Relaxed structures: Fm-3m MgS(100) on 4H SiC(11-20)

4 cells of MgS(100) on 1 of SiC(11-20), with [001] along [1-100]; the film is strained by +2.8% and −2.9% in the plane and +0.3% along its normal. The learned potential PET-MAD placed the film on the substrate, for up to three pairs of terminations. DFT then relaxed up to 6 Å on each side of the interface, with the rest of the substrate held and the rest of the film rigid, and the same atoms of each slab alone.

The strained slab of Fm-3m MgS(100) alone (28 Mg and 28 S atoms), relaxed in r2SCAN+rVV10:
56
Lattice="5.3243 0 0 0 10.0628 0 0 0 28.8" pbc="T T F"
S 2.659 2.135 6.524
S 5.321 4.651 6.524
S 2.659 7.167 6.524
S 5.321 9.682 6.524
Mg 5.32 2.135 6.716
Mg 2.658 4.651 6.716
Mg 5.32 7.167 6.716
Mg 2.658 9.683 6.716
Mg 2.659 2.137 9.154
S 5.321 2.137 9.22
S 2.659 4.652 9.22
Mg 5.321 4.652 9.154
Mg 2.659 7.168 9.154
S 5.321 7.168 9.22
S 2.659 9.684 9.22
Mg 5.321 9.684 9.154
S 2.658 2.14 11.801
Mg 5.32 2.14 11.801
Mg 2.658 4.655 11.801
S 5.32 4.655 11.801
S 2.658 7.171 11.801
Mg 5.32 7.171 11.801
Mg 2.658 9.687 11.801
S 5.32 9.687 11.801
Mg 2.658 2.14 14.4
S 5.32 2.14 14.4
S 2.658 4.655 14.4
Mg 5.32 4.655 14.4
Mg 2.658 7.171 14.4
S 5.32 7.171 14.4
S 2.658 9.687 14.4
Mg 5.32 9.687 14.4
S 2.658 2.14 16.999
Mg 5.32 2.14 16.999
Mg 2.658 4.655 16.999
S 5.32 4.655 16.999
S 2.658 7.171 16.999
Mg 5.32 7.171 16.999
Mg 2.658 9.687 16.999
S 5.32 9.687 16.999
Mg 2.663 2.138 19.646
S 5.32 2.138 19.566
Mg 0.001 4.654 19.646
S 2.658 4.653 19.566
Mg 2.663 7.17 19.646
S 5.32 7.169 19.566
Mg 0.001 9.685 19.646
S 2.658 9.685 19.566
Mg 5.321 2.138 22.074
Mg 2.659 4.654 22.074
Mg 5.321 7.169 22.074
Mg 2.659 9.685 22.074
S 2.659 2.137 22.261
S 5.322 4.653 22.261
S 2.659 7.168 22.261
S 5.322 9.684 22.261
